Relaxed structures from a DFT study of an adlayer of N(CH3)2 on Si-terminated tetragonal MoSi2(112)

They can include metastable forms and reference structures, such as a clean host or a free molecule. Learned potentials proposed many of the starting structures, and made any amorphous part.

A slab (C16H48Mo24N8Si60), relaxed in rev-vdW-DF2 with the first 48 atoms held:
156
Lattice="12.8556 0 0 -3.222 9.6417 0 0 0 25" pbc="T T F"
Si 3.178 3.18 6
Si 9.606 3.18 6
Si -0.039 6.394 6
Si 6.389 6.394 6
Si 3.172 9.608 6
Si 9.6 9.608 6
Si 5.609 2.397 6.673
Si 12.036 2.397 6.673
Si 2.392 5.611 6.673
Si 8.82 5.611 6.673
Si -0.825 8.825 6.673
Si 5.603 8.825 6.673
Mo 1.581 1.583 7.321
Mo 8.009 1.583 7.321
Mo 4.793 4.797 7.321
Mo 11.22 4.797 7.321
Mo 1.576 8.011 7.321
Mo 8.004 8.011 7.321
Si 3.982 0.769 7.968
Si 10.41 0.769 7.968
Si 0.765 3.983 7.968
Si 7.193 3.983 7.968
Si 3.977 7.197 7.968
Si 10.404 7.197 7.968
Si 3.196 3.199 8.641
Si 9.624 3.199 8.641
Si -0.02 6.413 8.641
Si 6.407 6.413 8.641
Si 3.191 9.627 8.641
Si 9.619 9.627 8.641
Mo 5.597 2.385 9.289
Mo 12.024 2.385 9.289
Mo 2.38 5.599 9.289
Mo 8.808 5.599 9.289
Mo -0.836 8.813 9.289
Mo 5.591 8.813 9.289
Si 1.57 1.571 9.937
Si 7.997 1.571 9.937
Si 4.781 4.785 9.937
Si 11.209 4.785 9.937
Si 1.564 7.999 9.937
Si 7.992 7.999 9.937
Si 4 0.787 10.609
Si 10.428 0.787 10.609
Si 0.784 4.001 10.609
Si 7.212 4.001 10.609
Si 3.995 7.215 10.609
Si 10.423 7.215 10.609
Mo 3.193 3.191 11.229
Mo 9.62 3.191 11.229
Mo -0.039 6.406 11.244
Mo 6.389 6.407 11.245
Mo 3.187 9.618 11.273
Mo 9.614 9.618 11.273
Si 5.612 2.394 11.87
Si 12.04 2.394 11.87
Si 2.377 5.627 11.878
Si 8.805 5.627 11.878
Si -0.824 8.808 11.988
Si 5.604 8.808 11.988
Si 1.613 1.595 12.679
Si 8.041 1.595 12.679
Si 4.795 4.808 12.729
Si 11.222 4.808 12.73
Si 1.581 8.036 12.718
Si 8.01 8.036 12.717
Mo 0.776 4.012 13.106
Mo 7.204 4.013 13.106
Mo 4.044 0.826 13.182
Mo 10.471 0.826 13.183
Mo 3.977 7.184 13.178
Mo 10.405 7.184 13.178
Si 3.146 3.215 13.741
Si 9.572 3.216 13.742
Si 0.027 0.063 13.824
Si 6.456 0.061 13.824
Si -0.004 6.409 13.798
Si 6.423 6.41 13.799
Si -0.87 2.6 14.507
Si 5.563 2.594 14.506
Si 2.401 5.577 14.557
Si 8.828 5.58 14.557
Si 4.997 8.444 15.068
Si -1.436 8.451 15.068
N 3.224 0.014 15.186
N 9.651 0.013 15.186
H 1.329 8.025 15.532
H 7.763 8.03 15.533
H 1.79 1.51 15.621
H 8.213 1.507 15.621
H -0.272 4.961 15.915
H 6.148 4.955 15.909
H 1.977 9.618 15.944
H 8.402 9.626 15.949
C 2.745 1.148 16.019
C 9.17 1.147 16.019
H 3.473 1.96 15.998
H 9.895 1.961 15.997
C 1.077 8.998 15.97
C 7.506 9.001 15.972
N -0.997 2.993 16.24
N 5.436 2.984 16.24
H 1.444 3.334 16.207
H 7.871 3.336 16.206
H 4.417 4.862 16.301
H 10.849 4.876 16.291
N 2.188 5.303 16.293
N 8.615 5.304 16.294
C -1.025 4.427 16.514
C 5.403 4.418 16.515
N -1.687 8.248 16.82
N 4.747 8.237 16.82
C 1.919 4.022 16.911
C 8.348 4.023 16.909
H 2.873 7.184 16.878
H 9.305 7.183 16.883
H -0.266 6.71 16.985
H 6.171 6.699 16.978
H 0.779 8.868 17.02
H 7.206 8.868 17.02
H 0.384 0.336 17.076
H 6.813 0.321 17.084
H 2.618 0.842 17.067
H 9.043 0.841 17.067
H 5.137 1.184 17.331
H 11.558 1.194 17.331
H 2.849 3.573 17.308
H 9.279 3.573 17.304
C 2.467 6.275 17.322
C 8.899 6.273 17.324
C 5.316 2.246 17.485
C 11.738 2.255 17.485
H -0.793 4.599 17.575
H 5.643 4.59 17.574
C -0.903 7.333 17.619
C 5.532 7.319 17.615
C 4.004 9.14 17.669
C -2.432 9.155 17.665
H 1.242 4.155 17.773
H 7.673 4.154 17.773
H 1.565 6.505 17.917
H 7.999 6.502 17.923
H 3.21 5.873 18.037
H 9.643 5.867 18.036
H -0.206 2.37 18.106
H 6.229 2.361 18.105
H 4.469 2.626 18.088
H 10.89 2.636 18.088
H -1.539 6.673 18.235
H 4.897 6.655 18.227
H 3.172 8.635 18.204
H 9.585 8.653 18.194
H -0.25 7.883 18.33
H 6.185 7.866 18.328
H -1.784 9.596 18.452
H 4.655 9.583 18.453

A slab (C16H48Mo24N8Si60), relaxed in rev-vdW-DF2 with the first 48 atoms held:
156
Lattice="12.8556 0 0 -3.222 9.6417 0 0 0 25" pbc="T T F"
Si 3.178 3.18 6
Si 9.606 3.18 6
Si -0.039 6.394 6
Si 6.389 6.394 6
Si 3.172 9.608 6
Si 9.6 9.608 6
Si 5.609 2.397 6.673
Si 12.036 2.397 6.673
Si 2.392 5.611 6.673
Si 8.82 5.611 6.673
Si -0.825 8.825 6.673
Si 5.603 8.825 6.673
Mo 1.581 1.583 7.321
Mo 8.009 1.583 7.321
Mo 4.793 4.797 7.321
Mo 11.22 4.797 7.321
Mo 1.576 8.011 7.321
Mo 8.004 8.011 7.321
Si 3.982 0.769 7.968
Si 10.41 0.769 7.968
Si 0.765 3.983 7.968
Si 7.193 3.983 7.968
Si 3.977 7.197 7.968
Si 10.404 7.197 7.968
Si 3.196 3.199 8.641
Si 9.624 3.199 8.641
Si -0.02 6.413 8.641
Si 6.407 6.413 8.641
Si 3.191 9.627 8.641
Si 9.619 9.627 8.641
Mo 5.597 2.385 9.289
Mo 12.024 2.385 9.289
Mo 2.38 5.599 9.289
Mo 8.808 5.599 9.289
Mo -0.836 8.813 9.289
Mo 5.591 8.813 9.289
Si 1.57 1.571 9.937
Si 7.997 1.571 9.937
Si 4.781 4.785 9.937
Si 11.209 4.785 9.937
Si 1.564 7.999 9.937
Si 7.992 7.999 9.937
Si 4 0.787 10.609
Si 10.428 0.787 10.609
Si 0.784 4.001 10.609
Si 7.212 4.001 10.609
Si 3.995 7.215 10.609
Si 10.423 7.215 10.609
Mo 3.2 3.186 11.229
Mo 9.628 3.186 11.229
Mo -0.038 6.409 11.277
Mo 6.39 6.409 11.277
Mo 3.184 9.621 11.257
Mo 9.612 9.621 11.257
Si 5.595 2.402 11.872
Si 12.022 2.402 11.872
Si 2.397 5.616 11.876
Si 8.825 5.616 11.876
Si -0.824 8.797 11.991
Si 5.604 8.797 11.991
Si 1.615 1.583 12.668
Si 8.042 1.583 12.668
Si 4.814 4.798 12.745
Si 11.242 4.798 12.745
Si 1.584 8.029 12.678
Si 8.012 8.029 12.678
Mo 0.8 4.002 13.098
Mo 7.227 4.002 13.098
Mo 4.031 0.801 13.172
Mo 10.459 0.801 13.172
Mo 3.96 7.211 13.207
Mo 10.388 7.21 13.207
Si 3.192 3.15 13.746
Si 9.62 3.15 13.746
Si 0.042 6.346 13.844
Si 6.47 6.346 13.845
Si -3.191 9.61 13.791
Si 3.237 9.611 13.791
Si -0.546 2.285 14.458
Si 5.88 2.287 14.458
Si 2.487 5.486 14.528
Si 8.915 5.487 14.528
Si -1.09 8.091 15.131
Si 5.337 8.091 15.131
N 0.102 9.557 15.217
N 6.531 9.557 15.217
H 1.854 1.413 15.559
H 8.283 1.414 15.56
H 1.614 8.104 15.602
H 8.042 8.103 15.602
H 5.272 0.14 16.001
H 11.701 0.14 16.001
C 2.752 1.013 16.042
C 9.181 1.014 16.043
C 1.245 9.048 16.02
C 7.673 9.048 16.02
H 3.507 1.804 16.138
H 9.936 1.804 16.138
H 4.211 4.117 16.069
H 10.638 4.115 16.069
H -0.557 4.697 16.064
H 5.872 4.698 16.066
N -0.753 2.583 16.189
N 5.674 2.584 16.189
H 1.405 3.35 16.199
H 7.833 3.351 16.199
N 2.306 5.242 16.266
N 8.734 5.243 16.266
C -1.222 3.925 16.49
C 5.207 3.927 16.49
H 0.422 6.351 16.826
H 6.849 6.353 16.829
H 3.032 7.11 16.77
H 9.46 7.111 16.77
C 1.863 4.035 16.918
C 8.291 4.035 16.917
N -1.159 7.74 16.88
N 5.268 7.742 16.88
H 2.506 0.661 17.054
H 8.936 0.661 17.055
H 0.254 0.991 17.092
H 6.683 0.993 17.091
H 0.953 8.901 17.07
H 7.381 8.901 17.07
C 2.848 6.148 17.239
C 9.276 6.149 17.239
C -0.387 1.827 17.365
C 6.04 1.828 17.365
H 2.7 3.524 17.437
H 9.128 3.524 17.436
C -0.226 6.861 17.546
C 6.2 6.864 17.548
H -2.793 8.952 17.457
H 3.632 8.953 17.455
H -1.268 4.059 17.58
H 5.159 4.06 17.581
H 1.117 4.285 17.694
H 7.545 4.285 17.694
H 3.794 5.77 17.665
H 10.221 5.771 17.665
H 5.161 1.431 17.916
H 11.589 1.431 17.916
C -1.932 8.435 17.888
C 4.493 8.437 17.887
H 0.187 2.449 18.074
H 6.615 2.449 18.074
H 2.15 6.279 18.084
H 8.578 6.279 18.084
H -0.757 6.101 18.153
H 5.669 6.103 18.155
H 0.413 7.426 18.258
H 6.839 7.43 18.26
H -1.325 9.169 18.459
H 5.099 9.172 18.459
H -2.321 7.718 18.635
H 4.104 7.72 18.635

A slab (C18H54Mo24N9Si60), relaxed in rev-vdW-DF2 with the first 48 atoms held:
165
Lattice="12.8556 0 0 -3.222 9.6417 0 0 0 25" pbc="T T F"
Si 3.178 3.18 6
Si 9.606 3.18 6
Si -0.039 6.394 6
Si 6.389 6.394 6
Si 3.172 9.608 6
Si 9.6 9.608 6
Si 5.609 2.397 6.673
Si 12.036 2.397 6.673
Si 2.392 5.611 6.673
Si 8.82 5.611 6.673
Si -0.825 8.825 6.673
Si 5.603 8.825 6.673
Mo 1.581 1.583 7.321
Mo 8.009 1.583 7.321
Mo 4.793 4.797 7.321
Mo 11.22 4.797 7.321
Mo 1.576 8.011 7.321
Mo 8.004 8.011 7.321
Si 3.982 0.769 7.968
Si 10.41 0.769 7.968
Si 0.765 3.983 7.968
Si 7.193 3.983 7.968
Si 3.977 7.197 7.968
Si 10.404 7.197 7.968
Si 3.196 3.199 8.641
Si 9.624 3.199 8.641
Si -0.02 6.413 8.641
Si 6.407 6.413 8.641
Si 3.191 9.627 8.641
Si 9.619 9.627 8.641
Mo 5.597 2.385 9.289
Mo 12.024 2.385 9.289
Mo 2.38 5.599 9.289
Mo 8.808 5.599 9.289
Mo -0.836 8.813 9.289
Mo 5.591 8.813 9.289
Si 1.57 1.571 9.937
Si 7.997 1.571 9.937
Si 4.781 4.785 9.937
Si 11.209 4.785 9.937
Si 1.564 7.999 9.937
Si 7.992 7.999 9.937
Si 4 0.787 10.609
Si 10.428 0.787 10.609
Si 0.784 4.001 10.609
Si 7.212 4.001 10.609
Si 3.995 7.215 10.609
Si 10.423 7.215 10.609
Mo 3.19 3.189 11.22
Mo 9.613 3.19 11.243
Mo 6.384 6.383 11.249
Mo 3.181 9.613 11.246
Mo -0.028 6.415 11.262
Mo 9.608 9.617 11.254
Si 5.618 2.394 11.874
Si 12.035 2.393 11.889
Si 2.383 5.617 11.878
Si 8.797 5.616 11.997
Si -0.824 8.816 11.993
Si 5.599 8.794 11.975
Si 8.033 1.605 12.628
Si -1.61 4.843 12.641
Si 1.599 1.584 12.665
Si 4.813 4.811 12.733
Si 7.998 8.01 12.729
Si 1.612 8.062 12.664
Mo 0.772 4.006 13.129
Mo 4.054 0.842 13.156
Mo 10.419 0.805 13.163
Mo 7.2 3.993 13.196
Mo -2.396 7.227 13.222
Mo 3.981 7.169 13.188
Si 3.135 3.212 13.704
Si 9.706 3.179 13.734
Si 12.83 0.028 13.768
Si 6.432 0.078 13.769
Si 0.108 6.409 13.794
Si 6.454 6.481 13.831
Si 5.449 2.66 14.537
Si 12.015 2.421 14.589
Si 2.481 5.544 14.576
H 8.532 7.747 15.127
Si -0.953 8.226 15.085
Si 4.842 8.491 15.103
N 3.399 0.028 15.17
N 9.396 0.16 15.175
Si 8.452 4.779 15.18
N 9.743 6.09 15.208
H 7.956 1.726 15.288
H 1.764 1.324 15.391
H 10.96 4.441 15.602
H 1.744 8.291 15.605
H -1.01 5.907 15.671
C 2.692 1.091 15.917
C 8.793 1.316 15.859
H 3.293 2 15.945
H 1.209 3.411 15.862
C 10.884 5.476 15.934
C 9.031 7.186 15.904
H 8.152 9.612 15.906
H 5.326 0.353 15.95
H 9.553 2.085 16.004
H 6.24 4.857 16.048
C 1.324 9.232 15.995
H 4.495 5.038 16.073
H 7.117 8.204 16.17
C 7.154 9.285 16.164
N 5.184 3.035 16.28
N 2.244 5.18 16.296
H 0.336 0.602 16.369
N 11.877 2.225 16.398
H 9.712 7.839 16.44
C 5.326 4.468 16.506
H 8.256 6.839 16.599
C 1.477 4.037 16.719
H 0.651 6.583 16.679
H 2.49 0.773 16.949
H 8.449 1.015 16.851
H 7.241 2.761 16.859
N -0.99 7.89 16.879
N 4.637 8.262 16.881
N 8.419 4.514 16.972
H 10.793 5.508 17.016
H 6.045 6.688 17.007
H 1.024 9.091 17.041
C -0.113 1.302 17.079
H 10.291 3.48 17.071
H 0.541 4.344 17.22
H 3.234 6.797 17.166
H 6.915 9.637 17.18
H 6.597 0.276 17.304
C 11.123 2.889 17.445
C 0.006 7.016 17.449
H 4.75 1.308 17.468
C 4.799 2.391 17.532
H 2.057 3.441 17.45
C 2.761 5.858 17.463
H 0.699 1.796 17.649
C 7.783 3.361 17.586
H 5.377 4.669 17.583
C 5.499 7.382 17.654
H -2.605 8.994 17.748
H 12.154 0.72 17.817
C 3.909 9.111 17.81
H 3.812 2.741 17.889
H 9.421 6.198 17.929
H 3.488 5.222 17.995
H -0.46 6.19 18.028
C -1.705 8.448 18.012
H 10.708 2.123 18.133
H 8.527 2.741 18.118
H -1.089 3.546 18.07
C 8.815 5.322 18.136
H 1.961 6.055 18.194
H 0.643 7.568 18.17
H 5.52 2.637 18.33
H 6.239 7.956 18.25
H 7.069 3.703 18.353
H 4.911 6.786 18.376
H 3.172 8.522 18.398
H 4.598 9.58 18.547
H -1.057 9.127 18.611
H 7.909 5.665 18.678
H -2.01 7.633 18.702
H 9.387 4.685 18.839

A slab (C18H54Mo24N9Si60), relaxed in rev-vdW-DF2 with the first 48 atoms held:
165
Lattice="12.8556 0 0 -3.222 9.6417 0 0 0 25" pbc="T T F"
Si 3.178 3.18 6
Si 9.606 3.18 6
Si -0.039 6.394 6
Si 6.389 6.394 6
Si 3.172 9.608 6
Si 9.6 9.608 6
Si 5.609 2.397 6.673
Si 12.036 2.397 6.673
Si 2.392 5.611 6.673
Si 8.82 5.611 6.673
Si -0.825 8.825 6.673
Si 5.603 8.825 6.673
Mo 1.581 1.583 7.321
Mo 8.009 1.583 7.321
Mo 4.793 4.797 7.321
Mo 11.22 4.797 7.321
Mo 1.576 8.011 7.321
Mo 8.004 8.011 7.321
Si 3.982 0.769 7.968
Si 10.41 0.769 7.968
Si 0.765 3.983 7.968
Si 7.193 3.983 7.968
Si 3.977 7.197 7.968
Si 10.404 7.197 7.968
Si 3.196 3.199 8.641
Si 9.624 3.199 8.641
Si -0.02 6.413 8.641
Si 6.407 6.413 8.641
Si 3.191 9.627 8.641
Si 9.619 9.627 8.641
Mo 5.597 2.385 9.289
Mo 12.024 2.385 9.289
Mo 2.38 5.599 9.289
Mo 8.808 5.599 9.289
Mo -0.836 8.813 9.289
Mo 5.591 8.813 9.289
Si 1.57 1.571 9.937
Si 7.997 1.571 9.937
Si 4.781 4.785 9.937
Si 11.209 4.785 9.937
Si 1.564 7.999 9.937
Si 7.992 7.999 9.937
Si 4 0.787 10.609
Si 10.428 0.787 10.609
Si 0.784 4.001 10.609
Si 7.212 4.001 10.609
Si 3.995 7.215 10.609
Si 10.423 7.215 10.609
Mo 3.194 3.186 11.23
Mo 3.175 9.618 11.226
Mo 9.615 3.186 11.257
Mo -0.029 6.408 11.254
Mo 6.387 6.394 11.281
Mo 9.608 9.618 11.256
Si 5.607 2.398 11.875
Si 12.037 2.388 11.89
Si 2.392 5.611 11.876
Si 8.812 5.599 11.996
Si -0.83 8.81 11.975
Si 5.603 8.8 11.986
Si -1.603 4.826 12.648
Si 1.597 8.047 12.647
Si 1.609 1.588 12.685
Si 8.04 1.584 12.651
Si 4.814 4.81 12.728
Si 8.032 8.025 12.671
Mo 4.04 0.815 13.134
Mo 0.784 4.002 13.125
Mo 10.435 0.787 13.181
Mo 7.204 3.988 13.211
Mo -2.409 7.22 13.204
Mo 3.963 7.215 13.194
Si 3.196 3.182 13.734
Si 3.235 9.638 13.729
Si 0.001 0.017 13.776
Si 9.713 3.146 13.765
Si 0.091 6.395 13.784
Si 6.478 6.388 13.833
Si 5.733 2.326 14.506
Si 2.503 5.53 14.534
Si -0.776 2.4 14.58
Si 5.318 8.054 15.133
Si -0.964 8.232 15.074
Si 8.476 4.748 15.205
N 9.749 6.092 15.183
H 8.228 7.477 15.215
N 0.234 9.624 15.172
H 7.894 1.348 15.264
N 6.331 9.638 15.275
H 1.921 1.387 15.437
H 11.006 4.469 15.538
H 1.674 8.107 15.534
H 5.25 4.582 15.731
H -0.996 5.949 15.66
H 5.454 0.103 15.89
C 8.745 1.076 15.889
C 10.903 5.491 15.898
C 9.049 7.19 15.873
H 8.364 9.566 15.898
C 2.82 1.06 15.963
H 3.503 1.907 16.043
H 9.389 1.95 16.013
H 1.274 3.467 15.967
H 9.681 8.059 15.996
C 1.372 9.076 15.951
N 5.455 2.538 16.267
N 2.234 5.297 16.262
C 7.379 9.401 16.318
H 0.511 0.716 16.448
N 11.988 2.278 16.384
C 4.995 3.888 16.546
H 3.907 3.91 16.669
H 7.318 8.4 16.726
H 7.372 2.744 16.804
C 1.554 4.14 16.783
H 0.585 6.605 16.755
H 8.622 6.928 16.839
H 8.39 0.788 16.882
H 10.296 3.423 16.936
H 6.643 6.082 16.895
N 5.216 7.639 16.877
N -1.072 7.902 16.872
H 2.57 0.7 16.971
N 8.472 4.509 16.999
H 10.803 5.495 16.977
H 2.948 7.107 16.993
H 1.102 8.966 17.007
C 0.044 1.442 17.114
H 10.459 0.444 17.16
H 0.632 4.426 17.323
C 2.771 6.092 17.338
C 11.155 2.922 17.371
H 3.728 9.034 17.418
H 6.149 0.961 17.518
C 5.411 1.767 17.504
H 2.196 3.598 17.507
H 5.456 4.254 17.473
C -0.085 7.048 17.497
H 0.84 2 17.641
C 7.873 3.323 17.571
C 6.107 6.747 17.578
H -2.852 8.812 17.637
H 4.424 1.336 17.738
H 3.714 5.68 17.734
H 12.346 0.889 17.896
C 4.542 8.455 17.866
H -1.131 3.658 17.978
H 9.501 6.144 18.027
C -1.888 8.423 17.954
H 10.781 2.165 18.094
H 8.627 2.705 18.093
H -0.569 6.226 18.066
C 8.961 5.218 18.194
H 2.063 6.117 18.183
H 6.85 7.307 18.192
H 0.524 7.609 18.235
H 5.651 2.43 18.348
H 7.137 3.617 18.339
H 5.545 6.122 18.3
H 5.232 9.15 18.392
H -1.368 9.222 18.529
H -2.093 7.614 18.684
H 4.096 7.812 18.651
H 9.632 4.548 18.766
H 8.104 5.442 18.856

A slab (C18H54Mo24N9Si60), relaxed in rev-vdW-DF2 with the first 48 atoms held:
165
Lattice="12.8556 0 0 -3.222 9.6417 0 0 0 25" pbc="T T F"
Si 3.178 3.18 6
Si 9.606 3.18 6
Si -0.039 6.394 6
Si 6.389 6.394 6
Si 3.172 9.608 6
Si 9.6 9.608 6
Si 5.609 2.397 6.673
Si 12.036 2.397 6.673
Si 2.392 5.611 6.673
Si 8.82 5.611 6.673
Si -0.825 8.825 6.673
Si 5.603 8.825 6.673
Mo 1.581 1.583 7.321
Mo 8.009 1.583 7.321
Mo 4.793 4.797 7.321
Mo 11.22 4.797 7.321
Mo 1.576 8.011 7.321
Mo 8.004 8.011 7.321
Si 3.982 0.769 7.968
Si 10.41 0.769 7.968
Si 0.765 3.983 7.968
Si 7.193 3.983 7.968
Si 3.977 7.197 7.968
Si 10.404 7.197 7.968
Si 3.196 3.199 8.641
Si 9.624 3.199 8.641
Si -0.02 6.413 8.641
Si 6.407 6.413 8.641
Si 3.191 9.627 8.641
Si 9.619 9.627 8.641
Mo 5.597 2.385 9.289
Mo 12.024 2.385 9.289
Mo 2.38 5.599 9.289
Mo 8.808 5.599 9.289
Mo -0.836 8.813 9.289
Mo 5.591 8.813 9.289
Si 1.57 1.571 9.937
Si 7.997 1.571 9.937
Si 4.781 4.785 9.937
Si 11.209 4.785 9.937
Si 1.564 7.999 9.937
Si 7.992 7.999 9.937
Si 4 0.787 10.609
Si 10.428 0.787 10.609
Si 0.784 4.001 10.609
Si 7.212 4.001 10.609
Si 3.995 7.215 10.609
Si 10.423 7.215 10.609
Mo 3.194 3.186 11.226
Mo 9.61 3.189 11.222
Mo -0.033 6.413 11.268
Mo 6.396 6.385 11.286
Mo 3.183 9.617 11.251
Mo 9.604 9.616 11.251
Si 5.604 2.404 11.876
Si 12.035 2.401 11.881
Si 2.388 5.611 11.876
Si 8.802 5.61 12.006
Si -0.835 8.809 12.003
Si 5.598 8.796 11.963
Si 8.031 1.61 12.609
Si 1.602 8.043 12.648
Si 1.603 1.588 12.673
Si 4.823 4.807 12.726
Si 11.236 4.84 12.668
Si 8.011 8.026 12.729
Mo 4.049 0.819 13.15
Mo 10.404 0.827 13.132
Mo 0.784 4.002 13.12
Mo 7.219 3.971 13.21
Mo 3.985 7.169 13.191
Mo 10.431 7.243 13.245
Si 3.177 3.202 13.721
Si 9.645 3.206 13.708
Si 12.798 0.04 13.76
Si 6.406 0.079 13.76
Si 0.095 6.368 13.804
Si 6.423 6.497 13.876
Si 5.549 2.51 14.551
Si 11.997 2.513 14.551
Si 2.497 5.527 14.569
N 9.359 0.211 15.093
Si -0.928 8.158 15.086
Si 4.795 8.551 15.07
Si 8.101 5.153 15.241
N 0.211 9.592 15.169
N 9.607 6.262 15.279
H 1.846 1.3 15.388
H 7.92 1.705 15.441
H 7.449 8.33 15.399
H 10.562 4.409 15.501
H 1.717 8.139 15.555
H 5.588 4.809 15.747
H -1.193 5.723 15.706
H 11.29 0.278 15.89
C 2.761 1.034 15.919
C 8.85 1.334 15.881
H 3.398 1.918 15.947
H 9.585 2.138 15.9
H 1.268 3.406 15.923
C 10.638 5.414 15.917
C 7.209 9.264 15.892
H 5.386 0.166 15.958
H 9.492 8.296 15.952
C 1.346 9.085 15.977
H 0.378 0.705 16.29
N 5.348 2.776 16.32
N 2.212 5.238 16.298
C 9.213 7.295 16.273
N 11.906 2.311 16.364
H 8.135 7.269 16.403
C 5.123 4.201 16.532
H 4.053 4.399 16.485
H 0.471 6.314 16.71
H 7.553 2.832 16.764
C 1.582 4.028 16.766
N 4.612 8.327 16.832
H 8.69 1.027 16.922
H 5.957 6.699 16.856
N -0.999 7.814 16.861
H 6.906 9.106 16.938
H 2.547 0.733 16.951
C -0.083 1.373 17.023
N 7.967 4.878 17.03
H 10.49 5.382 17
H 1.044 8.915 17.02
H 10.285 3.493 17.062
H 3.092 6.949 17.114
H 9.668 7.087 17.234
H 6.729 0.423 17.307
C 11.128 2.921 17.424
H 2.279 3.458 17.413
H 0.69 4.256 17.377
C 2.721 5.973 17.434
H 4.878 1.047 17.509
C 7.826 3.526 17.547
H 5.517 4.521 17.508
C -0.134 6.831 17.46
C 5.447 7.383 17.546
H 0.718 1.853 17.618
C 4.942 2.127 17.563
H 12.181 0.753 17.729
H -2.397 9.19 17.694
C 3.963 9.201 17.79
H 3.953 2.494 17.899
H 3.528 5.414 17.937
C -1.591 8.525 17.978
H 10.726 2.127 18.088
H 8.736 3.193 18.074
H -1.111 3.586 18.066
H -0.708 6.084 18.05
H 7.912 6.759 18.125
H 1.944 6.095 18.201
H 0.546 7.328 18.178
H 6.209 7.912 18.154
H 7.031 3.501 18.309
C 8.033 5.689 18.255
H 4.864 6.777 18.261
H 5.65 2.378 18.373
H 3.178 8.662 18.364
H -0.829 9.107 18.544
H 4.692 9.585 18.537
H -2.011 7.797 18.705
H 8.99 5.514 18.791
H 7.227 5.357 18.939

A slab (C18H54Mo24N9Si60), relaxed in rev-vdW-DF2 with the first 48 atoms held:
165
Lattice="12.8556 0 0 -3.222 9.6417 0 0 0 25" pbc="T T F"
Si 3.178 3.18 6
Si 9.606 3.18 6
Si -0.039 6.394 6
Si 6.389 6.394 6
Si 3.172 9.608 6
Si 9.6 9.608 6
Si 5.609 2.397 6.673
Si 12.036 2.397 6.673
Si 2.392 5.611 6.673
Si 8.82 5.611 6.673
Si -0.825 8.825 6.673
Si 5.603 8.825 6.673
Mo 1.581 1.583 7.321
Mo 8.009 1.583 7.321
Mo 4.793 4.797 7.321
Mo 11.22 4.797 7.321
Mo 1.576 8.011 7.321
Mo 8.004 8.011 7.321
Si 3.982 0.769 7.968
Si 10.41 0.769 7.968
Si 0.765 3.983 7.968
Si 7.193 3.983 7.968
Si 3.977 7.197 7.968
Si 10.404 7.197 7.968
Si 3.196 3.199 8.641
Si 9.624 3.199 8.641
Si -0.02 6.413 8.641
Si 6.407 6.413 8.641
Si 3.191 9.627 8.641
Si 9.619 9.627 8.641
Mo 5.597 2.385 9.289
Mo 12.024 2.385 9.289
Mo 2.38 5.599 9.289
Mo 8.808 5.599 9.289
Mo -0.836 8.813 9.289
Mo 5.591 8.813 9.289
Si 1.57 1.571 9.937
Si 7.997 1.571 9.937
Si 4.781 4.785 9.937
Si 11.209 4.785 9.937
Si 1.564 7.999 9.937
Si 7.992 7.999 9.937
Si 4 0.787 10.609
Si 10.428 0.787 10.609
Si 0.784 4.001 10.609
Si 7.212 4.001 10.609
Si 3.995 7.215 10.609
Si 10.423 7.215 10.609
Mo 3.192 3.196 11.249
Mo -0.032 6.395 11.218
Mo 6.384 6.39 11.25
Mo 3.176 9.621 11.239
Mo 9.613 3.189 11.253
Mo 9.614 9.621 11.28
Si 5.595 2.396 11.895
Si 12.043 2.389 11.896
Si 2.4 5.619 11.876
Si 8.788 5.603 11.978
Si -0.833 8.803 11.973
Si 5.621 8.821 11.981
Si 8.039 1.579 12.637
Si 11.244 4.816 12.641
Si 8.03 8.044 12.645
Si 1.611 1.608 12.675
Si 4.802 4.828 12.746
Si 1.576 8.032 12.699
Mo 4.007 0.813 13.139
Mo 0.791 4.016 13.14
Mo 10.455 0.814 13.197
Mo 7.19 3.969 13.216
Mo 3.991 7.242 13.169
Mo 10.451 7.184 13.194
Si 0.002 6.403 13.729
Si 6.435 0.006 13.751
Si 0.001 0.102 13.838
Si 3.181 3.218 13.776
Si 9.662 3.193 13.755
Si 6.493 6.419 13.761
Si 2.37 5.773 14.522
Si 5.717 2.285 14.576
Si 11.929 2.642 14.593
Si 5.394 8.195 15.047
N 3.202 0.038 15.136
N 9.569 6.173 15.13
H 8.372 7.894 15.051
Si -1.464 8.567 15.108
Si 8.342 4.818 15.183
N 9.595 0.107 15.35
H 7.916 1.418 15.262
H 1.932 1.684 15.501
H 10.977 4.681 15.495
H 1.134 7.938 15.491
H -1.239 6.262 15.743
H 2.007 9.445 15.704
C 8.772 7.229 15.807
C 8.765 1.194 15.907
H 4.879 5.658 15.947
C 10.733 5.663 15.901
C 1.047 8.962 15.865
H 11.635 0.099 15.973
C 2.768 1.171 15.982
H 9.388 2.086 16.008
H 3.601 1.844 16.074
H 1.11 3.903 16.109
H 4.205 3.86 16.315
N 2.123 5.715 16.275
N 5.492 2.183 16.383
N 11.89 2.585 16.396
H 7.904 6.843 16.356
C 7.429 9.569 16.401
H 0.474 1.078 16.479
H 9.397 7.777 16.493
N 5.384 7.559 16.692
H 7.321 2.843 16.827
H 6.421 5.703 16.828
C 5.403 6.115 16.798
H 3.193 7.436 16.826
H 7.383 8.579 16.847
H 8.397 0.938 16.906
C 1.456 4.594 16.886
H 0.096 6.863 16.909
N -1.532 8.228 16.934
H 0.841 8.96 16.936
H 6.438 0.365 16.981
H 2.484 0.818 16.985
C 4.73 3.23 17.045
H 10.143 3.629 16.972
N 8.325 4.648 16.977
H 10.555 5.579 16.966
C 0.033 1.841 17.117
H 10.496 0.65 17.208
C 2.578 6.653 17.277
C 5.861 1.199 17.392
C 11.023 3.157 17.397
H 0.843 2.457 17.544
H 0.576 4.902 17.483
C 7.799 3.454 17.586
H 2.143 4.064 17.576
C -0.584 7.356 17.605
H 3.966 2.784 17.714
H 5.36 3.865 17.677
H 4.901 5.801 17.721
H 9.537 9.145 17.669
H 1.743 7.119 17.817
H 4.96 0.791 17.889
H 9.174 6.438 17.869
H 12.404 1.345 17.974
H -1.295 3.906 18.017
C 5.412 8.161 18.014
C -2.35 8.779 18.004
H 5.357 9.251 17.99
H 10.69 2.368 18.106
H 8.586 2.882 18.111
C 8.68 5.504 18.113
H 3.162 6.128 18.054
H 6.464 1.655 18.198
H -1.109 6.567 18.183
H 0.018 7.922 18.346
H 7.053 3.715 18.357
H -1.841 9.607 18.544
H 4.558 7.799 18.619
H 6.335 7.891 18.569
H 7.763 5.752 18.687
H 9.344 4.941 18.8
H -2.548 7.994 18.76
